Relaxed surfaces of GaZr6N4 (P63/mmc)

Miller indices refer to the conventional cell with roughly a = 3.3 Å, c = 34.7 Å. A slab's termination, or an adsorbate's site, needn't be the most stable one. Unless it was free, the lattice is the bulk crystal's, which may come from another functional.

A (0001) slab (2 Ga, 8 N and 12 Zr atoms), relaxed in r2SCAN:
22
Lattice="3.2338 0 0 -1.6169 2.8006 0 0 0 47.8186" pbc="T T F"
Zr 1.617 0.934 7.54
N 0 1.867 8.878
Zr 0 0 10.164
N 1.617 0.934 11.483
Zr 0 1.867 12.809
Ga 0 0 15.037
Zr 0 1.867 17.274
N 1.617 0.934 18.586
Zr 0 0 19.907
N 0 1.867 21.186
Zr 1.617 0.934 22.57
Zr 0 1.867 25.248
N 1.617 0.934 26.633
Zr 0 0 27.912
N 0 1.867 29.232
Zr 1.617 0.934 30.544
Ga 0 0 32.782
Zr 1.617 0.934 35.01
N 0 1.867 36.336
Zr 0 0 37.655
N 1.617 0.934 38.94
Zr 0 1.867 40.279

A (0001) slab with F added as an adsorbate (1 F, 8 Ga, 32 N and 48 Zr atoms), relaxed in r2SCAN with the first 44 atoms held:
89
Lattice="6.4677 0 0 -3.2338 5.6012 0 0 0 47.8186" pbc="T T F"
Zr 1.617 0.934 6.29
Zr 4.851 0.934 6.29
Zr 0 3.734 6.29
Zr 3.234 3.734 6.29
N 0 1.867 7.628
N 3.234 1.867 7.628
N -1.617 4.668 7.628
N 1.617 4.668 7.628
Zr 0 0 8.914
Zr 3.234 0 8.914
Zr -1.617 2.801 8.914
Zr 1.617 2.801 8.914
N 1.617 0.934 10.233
N 4.851 0.934 10.233
N 0 3.734 10.233
N 3.234 3.734 10.233
Zr 0 1.867 11.559
Zr 3.234 1.867 11.559
Zr -1.617 4.668 11.559
Zr 1.617 4.668 11.559
Ga 0 0 13.787
Ga 3.234 0 13.787
Ga -1.617 2.801 13.787
Ga 1.617 2.801 13.787
Zr 0 1.867 16.024
Zr 3.234 1.867 16.024
Zr -1.617 4.668 16.024
Zr 1.617 4.668 16.024
N 1.617 0.934 17.336
N 4.851 0.934 17.336
N 0 3.734 17.336
N 3.234 3.734 17.336
Zr 0 0 18.657
Zr 3.234 0 18.657
Zr -1.617 2.801 18.657
Zr 1.617 2.801 18.657
N 0 1.867 19.936
N 3.234 1.867 19.936
N -1.617 4.668 19.936
N 1.617 4.668 19.936
Zr 1.617 0.934 21.32
Zr 4.851 0.934 21.32
Zr 0 3.734 21.32
Zr 3.234 3.734 21.32
Zr 0.003 1.869 23.999
Zr 3.237 1.869 23.999
Zr -1.614 4.67 23.999
Zr 1.62 4.67 23.999
N 1.62 0.936 25.374
N 4.854 0.936 25.373
N 0.003 3.736 25.373
N 3.237 3.736 25.373
Zr 0.003 0.002 26.653
Zr 3.238 0.002 26.653
Zr -1.613 2.803 26.654
Zr 1.621 2.803 26.653
N 0.004 1.869 27.977
N 3.238 1.869 27.977
N -1.613 4.67 27.977
N 1.621 4.67 27.977
Zr 1.621 0.936 29.278
Zr 4.855 0.936 29.28
Zr 0.004 3.736 29.28
Zr 3.238 3.736 29.28
Ga 0.007 0.004 31.514
Ga 3.237 0.004 31.514
Ga -1.612 2.803 31.513
Ga 1.622 2.801 31.514
Zr 1.623 0.937 33.746
Zr 4.857 0.937 33.74
Zr 0.006 3.738 33.74
Zr 3.239 3.738 33.74
N 0.004 1.872 35.06
N 3.242 1.872 35.06
N -1.611 4.668 35.06
N 1.623 4.671 35.06
Zr 0.005 0.003 36.364
Zr 3.241 0.003 36.364
Zr -1.611 2.804 36.388
Zr 1.623 2.805 36.364
N 1.623 0.937 37.655
N 4.857 0.953 37.663
N -0.008 3.73 37.663
N 3.254 3.73 37.663
Zr 1.623 4.671 38.931
Zr 0.016 1.865 39.036
Zr 3.23 1.865 39.036
Zr -1.611 4.683 39.036
F 1.623 0.937 40.329

A (0001) slab with F added as an adsorbate (1 F, 8 Ga, 32 N and 48 Zr atoms), relaxed in r2SCAN with the first 44 atoms held:
89
Lattice="6.4677 0 0 -3.2338 5.6012 0 0 0 47.8186" pbc="T T F"
Zr 1.617 0.934 6.29
Zr 4.851 0.934 6.29
Zr 0 3.734 6.29
Zr 3.234 3.734 6.29
N 0 1.867 7.628
N 3.234 1.867 7.628
N -1.617 4.668 7.628
N 1.617 4.668 7.628
Zr 0 0 8.914
Zr 3.234 0 8.914
Zr -1.617 2.801 8.914
Zr 1.617 2.801 8.914
N 1.617 0.934 10.233
N 4.851 0.934 10.233
N 0 3.734 10.233
N 3.234 3.734 10.233
Zr 0 1.867 11.559
Zr 3.234 1.867 11.559
Zr -1.617 4.668 11.559
Zr 1.617 4.668 11.559
Ga 0 0 13.787
Ga 3.234 0 13.787
Ga -1.617 2.801 13.787
Ga 1.617 2.801 13.787
Zr 0 1.867 16.024
Zr 3.234 1.867 16.024
Zr -1.617 4.668 16.024
Zr 1.617 4.668 16.024
N 1.617 0.934 17.336
N 4.851 0.934 17.336
N 0 3.734 17.336
N 3.234 3.734 17.336
Zr 0 0 18.657
Zr 3.234 0 18.657
Zr -1.617 2.801 18.657
Zr 1.617 2.801 18.657
N 0 1.867 19.936
N 3.234 1.867 19.936
N -1.617 4.668 19.936
N 1.617 4.668 19.936
Zr 1.617 0.934 21.32
Zr 4.851 0.934 21.32
Zr 0 3.734 21.32
Zr 3.234 3.734 21.32
Zr 0 1.867 24
Zr 3.234 1.867 24.001
Zr -1.617 4.668 24
Zr 1.617 4.668 24
N 1.616 0.933 25.377
N 4.852 0.933 25.377
N 0 3.734 25.377
N 3.234 3.735 25.377
Zr 0 0 26.658
Zr 3.234 0.001 26.657
Zr -1.617 2.8 26.657
Zr 1.617 2.8 26.657
N 0 1.865 27.98
N 3.234 1.867 27.981
N -1.618 4.668 27.98
N 1.618 4.668 27.98
Zr 1.618 0.934 29.287
Zr 4.849 0.934 29.287
Zr 0 3.734 29.28
Zr 3.234 3.733 29.287
Ga 0 0 31.518
Ga -1.607 2.806 31.52
Ga 1.607 2.806 31.52
Ga 0 5.59 31.52
Zr 1.617 0.934 33.752
Zr 4.851 0.934 33.752
Zr 0 3.734 33.759
Zr 3.234 3.734 33.752
N 0 1.862 35.064
N 3.234 1.867 35.059
N -1.621 4.67 35.064
N 1.621 4.67 35.064
Zr 0 0 36.39
Zr -1.609 2.805 36.367
Zr 1.609 2.805 36.367
Zr 0 5.592 36.367
N 1.598 0.922 37.694
N 4.87 0.922 37.694
N 0 3.734 37.667
N 3.234 3.757 37.694
Zr 3.234 1.867 38.922
Zr 0 1.93 39.033
Zr -1.563 4.636 39.033
Zr 1.563 4.636 39.033
F 0 0 40.217

A (0001) slab (8 Ga, 32 N and 48 Zr atoms), relaxed in r2SCAN with the first 44 atoms held:
88
Lattice="6.4677 0 0 -3.2338 5.6012 0 0 0 47.8186" pbc="T T F"
Zr 1.617 0.934 6.29
Zr 4.851 0.934 6.29
Zr 0 3.734 6.29
Zr 3.234 3.734 6.29
N 0 1.867 7.628
N 3.234 1.867 7.628
N -1.617 4.668 7.628
N 1.617 4.668 7.628
Zr 0 0 8.914
Zr 3.234 0 8.914
Zr -1.617 2.801 8.914
Zr 1.617 2.801 8.914
N 1.617 0.934 10.233
N 4.851 0.934 10.233
N 0 3.734 10.233
N 3.234 3.734 10.233
Zr 0 1.867 11.559
Zr 3.234 1.867 11.559
Zr -1.617 4.668 11.559
Zr 1.617 4.668 11.559
Ga 0 0 13.787
Ga 3.234 0 13.787
Ga -1.617 2.801 13.787
Ga 1.617 2.801 13.787
Zr 0 1.867 16.024
Zr 3.234 1.867 16.024
Zr -1.617 4.668 16.024
Zr 1.617 4.668 16.024
N 1.617 0.934 17.336
N 4.851 0.934 17.336
N 0 3.734 17.336
N 3.234 3.734 17.336
Zr 0 0 18.657
Zr 3.234 0 18.657
Zr -1.617 2.801 18.657
Zr 1.617 2.801 18.657
N 0 1.867 19.936
N 3.234 1.867 19.936
N -1.617 4.668 19.936
N 1.617 4.668 19.936
Zr 1.617 0.934 21.32
Zr 4.851 0.934 21.32
Zr 0 3.734 21.32
Zr 3.234 3.734 21.32
Zr 0.001 1.868 24
Zr 3.235 1.868 24
Zr -1.616 4.668 24
Zr 1.618 4.668 24
N 1.618 0.934 25.375
N 4.852 0.934 25.375
N 0.001 3.735 25.375
N 3.235 3.735 25.375
Zr 0.001 0 26.655
Zr 3.234 0 26.655
Zr -1.616 2.801 26.655
Zr 1.618 2.801 26.655
N 0 1.867 27.979
N 3.234 1.867 27.979
N -1.617 4.668 27.979
N 1.617 4.668 27.979
Zr 1.616 0.933 29.282
Zr 4.85 0.933 29.282
Zr -0.001 3.734 29.282
Zr 3.233 3.734 29.282
Ga 1.614 2.799 31.518
Ga 4.848 2.799 31.518
Ga -0.003 5.599 31.518
Ga 3.23 5.599 31.518
Zr 1.611 0.93 33.745
Zr 4.845 0.93 33.745
Zr -0.006 3.731 33.745
Zr 3.228 3.731 33.745
N -0.006 1.863 35.061
N 3.227 1.863 35.061
N -1.623 4.664 35.061
N 1.611 4.664 35.061
Zr 1.61 2.797 36.382
Zr 4.844 2.797 36.381
Zr -0.007 5.597 36.382
Zr 3.227 5.597 36.382
N 1.61 0.929 37.671
N 4.844 0.93 37.67
N -0.007 3.73 37.67
N 3.227 3.73 37.67
Zr -0.007 1.863 39.001
Zr 3.227 1.863 39.001
Zr -1.624 4.663 39.001
Zr 1.61 4.664 39.002
